Relaxed point defects in MgInI3 (Cmcm)

Each is one defect in a periodic cell, named by the atoms that it adds and removes. Nearby atoms may have rearranged, and its site needn't be the most stable one. Unless it was free, the lattice is the bulk crystal's, which may come from another functional.

One I vacancy (I35In12Mg12, net moment 1 μB), relaxed in r2SCAN+rVV10:
59
Lattice="-12.752 0 0 -12.752 -14.6087 0 6.376 7.3044 11.2181" pbc="T T T"
Mg -6.376 -7.273 0.038
Mg -8.506 -0.013 0.048
Mg -4.246 -0.013 0.048
I -19.128 -12.683 0.536
I -16.98 -5.365 0.522
I -12.752 -5.402 0.465
I -8.524 -5.365 0.522
I -23.431 -12.738 0.583
I -14.825 -12.738 0.583
In -21.275 -10.707 2.805
In -16.981 -10.707 2.805
In -12.752 -10.673 2.805
I -19.128 -8.176 2.805
I -14.878 -8.153 2.805
I -10.626 -8.153 2.805
In -6.376 -3.491 2.805
In -14.388 -3.155 2.805
In -11.116 -3.155 2.805
I -8.544 -0.917 2.805
I -4.208 -0.917 2.805
I -10.679 1.871 5.026
I -2.073 1.871 5.026
I -16.98 -5.365 5.087
I -12.752 -5.402 5.144
I -8.524 -5.365 5.087
I -6.376 1.925 5.073
Mg -14.886 -7.317 5.621
Mg -10.619 -7.317 5.621
Mg -6.376 -7.273 5.571
Mg -8.506 -0.013 5.561
Mg -4.246 -0.013 5.561
Mg 0 0.031 5.826
I -17.012 -9.256 6.115
I -12.752 -9.271 6.139
I -8.492 -9.256 6.115
I -6.376 -1.957 6.109
I -10.68 -1.937 6.094
I -2.072 -1.937 6.094
I -6.376 -6.361 8.345
In -8.548 -3.836 8.335
In -4.204 -3.836 8.335
I -8.527 0.822 8.376
I -4.225 0.822 8.376
In -6.376 3.335 8.37
I -14.903 -6.482 8.451
I -10.601 -6.482 8.451
In -12.752 -3.969 8.458
I 0 0.944 8.483
In -2.172 3.468 8.492
In 2.172 3.468 8.492
I -10.636 -1.952 10.713
I -6.376 -1.967 10.688
I -2.116 -1.952 10.713
I 0 5.347 10.718
I -4.304 5.367 10.733
I 4.304 5.367 10.733
Mg -6.376 -7.274 11.002
Mg -8.51 -0.013 11.207
Mg -4.242 -0.013 11.207
